Relaxed structures: Fm-3m KF(100) on R-3m Sr3P2O8(01-12)

6 cells of KF(100) on 2 of Sr3P2O8(01-12), with [011] along [01-1-1]; the film is strained by −2.5% and −4.2% in the plane and +1.4% along its normal. The learned potential PET-MAD placed the film on the substrate, for up to three pairs of terminations. DFT then relaxed up to 6 Å on each side of the interface, with the rest of the substrate held and the rest of the film rigid, and the same atoms of each slab alone.

The interface (42 F, 42 K, 80 O, 20 P and 30 Sr atoms), relaxed in r2SCAN+rVV10:
214
Lattice="0 7.2728 0 -10.7265 0 0 0 0 53.76" pbc="T T F"
O -8.045 3.683 7.194
O -2.681 3.683 7.194
Sr -5.365 3.048 7.681
Sr -0.002 3.048 7.681
O -8.037 6.2 7.802
O -2.674 6.2 7.802
P -8.043 4.766 8.285
P -2.68 4.766 8.285
O -9.35 1.553 9.128
O -6.74 1.552 9.13
O -3.987 1.553 9.128
O -1.377 1.552 9.13
O -9.318 4.544 9.198
O -6.769 4.541 9.201
O -3.955 4.544 9.198
O -1.406 4.541 9.201
Sr -10.725 6.704 9.304
Sr -5.361 6.704 9.304
P -8.045 1.377 9.937
P -2.682 1.377 9.937
O -8.045 7.269 10.618
O -2.681 7.269 10.618
Sr -10.725 2.969 10.977
Sr -5.362 2.969 10.977
O -8.047 2.47 11.053
O -2.683 2.47 11.053
O -5.364 5.542 11.516
O -0.001 5.542 11.516
Sr -8.044 5.032 11.587
Sr -2.681 5.032 11.587
O -5.363 0.746 11.943
O 0 0.746 11.943
P -5.363 6.643 12.609
P 0 6.643 12.609
O -9.469 3.477 13.296
O -6.621 3.477 13.296
O -4.105 3.477 13.296
O -1.258 3.477 13.296
Sr -8.045 1.34 13.393
Sr -2.682 1.34 13.393
O -9.469 6.476 13.49
O -6.621 6.476 13.49
O -4.105 6.476 13.49
O -1.258 6.476 13.49
P -5.363 3.31 14.177
P 0 3.31 14.177
O -5.363 1.927 14.828
O 0 1.927 14.828
Sr -8.045 4.933 15.124
Sr -2.682 4.933 15.124
O -5.363 4.404 15.267
O 0 4.404 15.267
O -8.045 0.253 15.721
O -2.682 0.253 15.721
Sr -5.363 6.997 15.864
Sr 0 6.997 15.864
O -8.045 2.731 16.16
O -2.682 2.731 16.16
P -8.045 1.348 16.811
P -2.682 1.348 16.811
O -9.303 5.454 17.499
O -6.787 5.454 17.499
O -3.939 5.454 17.499
O -1.424 5.454 17.499
Sr -5.363 3.318 17.596
Sr 0 3.318 17.596
O -9.303 1.181 17.692
O -6.787 1.181 17.692
O -3.939 1.181 17.692
O -1.424 1.181 17.692
P -8.045 5.287 18.38
P -2.682 5.287 18.38
O -8.045 3.904 19.031
O -2.682 3.904 19.031
Sr -5.363 6.911 19.327
Sr 0 6.911 19.327
O -8.045 6.382 19.47
O -2.682 6.382 19.47
O -5.363 2.231 19.924
O 0 2.231 19.924
Sr -8.045 1.702 20.067
Sr -2.682 1.702 20.067
O -5.363 4.709 20.363
O 0 4.709 20.363
P -5.363 3.325 21.014
P 0 3.325 21.014
O -9.469 0.159 21.701
O -6.621 0.159 21.701
O -4.105 0.159 21.701
O -1.258 0.159 21.701
Sr -8.045 5.295 21.798
Sr -2.682 5.295 21.798
O -9.469 3.158 21.895
O -6.621 3.158 21.895
O -4.105 3.158 21.895
O -1.258 3.158 21.895
P -10.723 0.012 22.582
P -5.364 7.267 22.577
O -5.384 5.891 23.246
O -10.724 5.913 23.261
Sr -8.02 1.583 23.61
Sr -2.707 1.617 23.55
O -10.688 1.117 23.676
O -5.371 1.099 23.66
O -2.708 4.172 24.097
Sr -0.045 3.714 24.224
O -8.149 4.172 24.17
Sr -5.395 3.671 24.281
O -2.617 6.649 24.503
O -8.101 6.648 24.71
P -2.675 5.277 25.196
P -8.075 5.227 25.326
O -1.379 2.128 25.84
O -3.918 2.013 25.928
O -6.876 2.102 25.862
Sr -5.454 7.205 25.87
Sr -0.103 7.169 25.862
O -3.98 5.146 26.003
O -1.395 5.06 26.024
O -6.735 5.032 26.055
O -9.343 5.028 26.192
O -9.203 1.675 26.819
P -2.614 1.848 26.772
P -7.684 1.799 27.175
O -2.464 0.427 27.29
O -7.117 0.469 27.715
Sr -0.119 3.507 27.695
Sr -5.099 3.75 27.652
O -2.647 2.911 27.877
O -7.459 2.929 28.193
F -0.364 5.064 29.53
K -9.188 7.044 29.457
F -0.354 1.875 29.63
F -4.445 4.94 29.634
K -2.295 7.138 29.794
K -5.963 7.06 30.156
K -2.397 3.443 30.376
F -4.165 1.614 30.485
K -9.236 3.368 30.538
F -7.676 5.281 30.643
K -6.155 3.217 30.686
F -7.838 1.346 30.865
F -2.257 6.937 32.701
K -0.467 1.501 32.974
F -2.251 3.365 33.041
K -4.044 1.502 33.086
F -9.455 3.357 33.142
K -4.069 5.175 33.146
K -0.471 5.187 33.144
F -5.845 3.363 33.217
K -7.668 5.255 33.177
F -5.788 6.971 33.197
K -7.66 1.46 33.295
F -9.519 6.984 33.326
F -7.64 1.531 35.84
F -4.065 1.531 35.84
F -0.489 1.531 35.84
K -9.428 3.349 35.84
K -5.852 3.349 35.84
K -2.277 3.349 35.84
F -7.64 5.167 35.84
F -4.065 5.167 35.84
F -0.489 5.167 35.84
K -9.428 6.986 35.84
K -5.852 6.986 35.84
K -2.277 6.986 35.84
K -7.64 1.531 38.514
K -4.065 1.531 38.514
K -0.489 1.531 38.514
F -9.428 3.349 38.514
F -5.852 3.349 38.514
F -2.277 3.349 38.514
K -7.64 5.167 38.514
K -4.065 5.167 38.514
K -0.489 5.167 38.514
F -9.428 6.986 38.514
F -5.852 6.986 38.514
F -2.277 6.986 38.514
F -7.64 1.531 41.188
F -4.065 1.531 41.188
F -0.489 1.531 41.188
K -9.428 3.349 41.188
K -5.852 3.349 41.188
K -2.277 3.349 41.188
F -7.64 5.167 41.188
F -4.065 5.167 41.188
F -0.489 5.167 41.188
K -9.428 6.986 41.188
K -5.852 6.986 41.188
K -2.277 6.986 41.188
K -7.631 1.538 43.865
K -4.056 1.538 43.865
K -0.48 1.538 43.865
F -9.42 3.356 43.872
F -5.845 3.356 43.872
F -2.269 3.356 43.872
K -7.631 5.174 43.865
K -4.056 5.174 43.865
K -0.48 5.174 43.865
F -9.42 6.993 43.872
F -5.845 6.993 43.872
F -2.269 6.993 43.872
F -7.64 1.53 46.523
F -4.064 1.53 46.523
F -0.489 1.53 46.523
K -9.427 3.349 46.546
K -5.852 3.349 46.546
K -2.276 3.349 46.546
F -7.64 5.167 46.523
F -4.064 5.167 46.523
F -0.489 5.167 46.523
K -9.427 6.985 46.546
K -5.852 6.985 46.546
K -2.276 6.985 46.546

The strained slab of Fm-3m KF(100) alone (42 F and 42 K atoms), relaxed in r2SCAN+rVV10:
84
Lattice="0 7.2728 0 -10.7265 0 0 0 0 30.24" pbc="T T F"
F -7.651 1.536 7.108
F -4.073 1.538 7.112
F -0.501 1.537 7.111
K -9.438 3.354 7.088
K -5.862 3.353 7.08
K -2.284 3.357 7.09
F -7.652 5.17 7.118
F -4.076 5.174 7.113
F -0.497 5.174 7.109
K -9.438 6.993 7.085
K -5.865 6.992 7.1
K -2.288 6.99 7.086
K -7.643 1.536 9.782
K -4.064 1.538 9.778
K -0.491 1.538 9.776
F -9.432 3.356 9.772
F -5.855 3.353 9.773
F -2.278 3.356 9.768
K -7.64 5.167 9.783
K -4.068 5.171 9.781
K -0.492 5.173 9.779
F -9.429 6.991 9.77
F -5.854 6.991 9.771
F -2.279 6.991 9.771
F -7.641 1.535 12.454
F -4.065 1.535 12.454
F -0.489 1.535 12.454
K -9.428 3.353 12.454
K -5.853 3.353 12.454
K -2.277 3.353 12.454
F -7.641 5.171 12.454
F -4.065 5.171 12.454
F -0.489 5.171 12.454
K -9.428 6.989 12.454
K -5.853 6.989 12.454
K -2.277 6.989 12.454
K -7.641 1.535 15.128
K -4.065 1.535 15.128
K -0.489 1.535 15.128
F -9.428 3.353 15.128
F -5.853 3.353 15.128
F -2.277 3.353 15.128
K -7.641 5.171 15.128
K -4.065 5.171 15.128
K -0.489 5.171 15.128
F -9.428 6.989 15.128
F -5.853 6.989 15.128
F -2.277 6.989 15.128
F -7.641 1.535 17.802
F -4.065 1.535 17.802
F -0.489 1.535 17.802
K -9.428 3.353 17.802
K -5.853 3.353 17.802
K -2.277 3.353 17.802
F -7.641 5.171 17.802
F -4.065 5.171 17.802
F -0.489 5.171 17.802
K -9.428 6.989 17.802
K -5.853 6.989 17.802
K -2.277 6.989 17.802
K -7.632 1.542 20.479
K -4.056 1.542 20.479
K -0.481 1.542 20.479
F -9.421 3.36 20.486
F -5.845 3.36 20.486
F -2.269 3.36 20.486
K -7.632 5.178 20.479
K -4.056 5.178 20.479
K -0.481 5.178 20.479
F -9.421 6.997 20.486
F -5.845 6.997 20.486
F -2.269 6.997 20.486
F -7.64 1.534 23.137
F -4.065 1.534 23.137
F -0.489 1.534 23.137
F -7.64 5.17 23.137
F -4.065 5.17 23.137
F -0.489 5.17 23.137
K -9.428 3.352 23.16
K -5.852 3.352 23.16
K -2.277 3.352 23.16
K -9.428 6.989 23.16
K -5.852 6.989 23.16
K -2.277 6.989 23.16
